Relaxed structures: Si0.6875Ge0.3125/Si0.21875Ge0.78125 on Si(001)

Each layer is strained to the substrate's lattice, and an alloy is one quasirandom cell.

A superlattice of the two layers (Ge52Si44), relaxed in r2SCAN:
96
Lattice="7.682 0 0 0 7.682 0 0 0 33.7705" pbc="T T T"
Si 0.032 3.821 0.64
Si 0.009 0.021 0.675
Si 3.805 3.852 0.668
Ge 3.832 7.671 0.717
Si 5.802 0.001 2.047
Ge 5.765 3.839 2.015
Si 1.913 3.858 2.047
Si 1.879 7.665 2.076
Si 1.886 5.76 3.43
Ge 1.915 1.922 3.458
Ge 5.766 1.896 3.471
Ge 5.797 5.784 3.451
Ge 3.811 5.8 4.837
Si 0.003 1.936 4.869
Si 3.837 1.885 4.863
Si 0.029 5.745 4.851
Si 0.004 3.844 6.209
Ge 3.839 3.821 6.226
Si 3.835 0.021 6.276
Ge 0.006 7.679 6.257
Ge 1.888 3.838 7.649
Ge 5.796 3.842 7.643
Si 1.94 0.004 7.653
Si 5.741 0.001 7.65
Si 1.913 1.896 9.027
Si 5.769 1.9 9.032
Si 1.917 5.787 9.022
Si 5.765 5.783 9.027
Si 0.007 1.907 10.392
Si 3.834 1.938 10.369
Si 3.838 5.744 10.365
Si 0.003 5.775 10.388
Si 0.027 3.841 11.732
Si 3.812 3.843 11.733
Si 0.004 0 11.762
Ge 3.838 7.679 11.762
Si 5.789 0.005 13.125
Ge 5.759 3.834 13.106
Si 1.921 3.86 13.125
Si 1.894 7.661 13.141
Ge 1.924 1.916 14.526
Si 1.897 5.765 14.505
Ge 5.788 5.789 14.53
Ge 5.76 1.89 14.56
Si 0.013 1.911 15.934
Si 0.031 5.767 15.908
Ge 3.81 5.802 15.927
Si 3.83 1.885 15.952
Ge 0.01 3.847 17.298
Ge 3.834 3.82 17.318
Ge 0.015 7.674 17.338
Si 3.827 0.022 17.368
Si 5.746 0.003 18.714
Ge 5.768 3.839 18.75
Ge 1.917 3.859 18.775
Si 1.937 7.665 18.754
Si 1.923 5.792 20.149
Ge 1.895 1.888 20.177
Ge 5.789 1.881 20.171
Ge 5.759 5.802 20.151
Si 0.003 1.904 21.6
Ge 3.84 1.909 21.6
Ge 0.029 5.78 21.575
Ge 3.811 5.775 21.584
Ge 0.03 0.023 23.037
Ge 0.002 3.82 22.999
Ge 3.839 3.841 23.029
Ge 3.811 0.002 23.064
Si 1.912 0.009 24.472
Ge 5.769 0.004 24.469
Ge 1.916 3.834 24.478
Ge 5.766 3.836 24.475
Ge 1.898 1.885 25.916
Ge 5.783 1.912 25.942
Ge 1.921 5.798 25.888
Ge 5.76 5.769 25.913
Si 0.01 1.903 27.346
Ge 0.005 5.774 27.343
Ge 3.831 1.88 27.372
Ge 3.836 5.802 27.368
Ge 0.012 3.813 28.739
Ge 0.002 0.023 28.797
Si 3.838 0.001 28.826
Ge 3.831 3.84 28.774
Si 5.745 0.01 30.185
Ge 5.774 3.829 30.192
Ge 1.909 3.857 30.223
Si 1.935 7.665 30.197
Ge 1.894 1.885 31.623
Ge 5.788 1.893 31.637
Si 1.912 5.793 31.592
Ge 5.767 5.787 31.596
Ge 3.809 5.749 33.015
Ge 0.03 5.776 33.037
Si 0.01 1.906 33.061
Ge 3.831 1.934 33.057
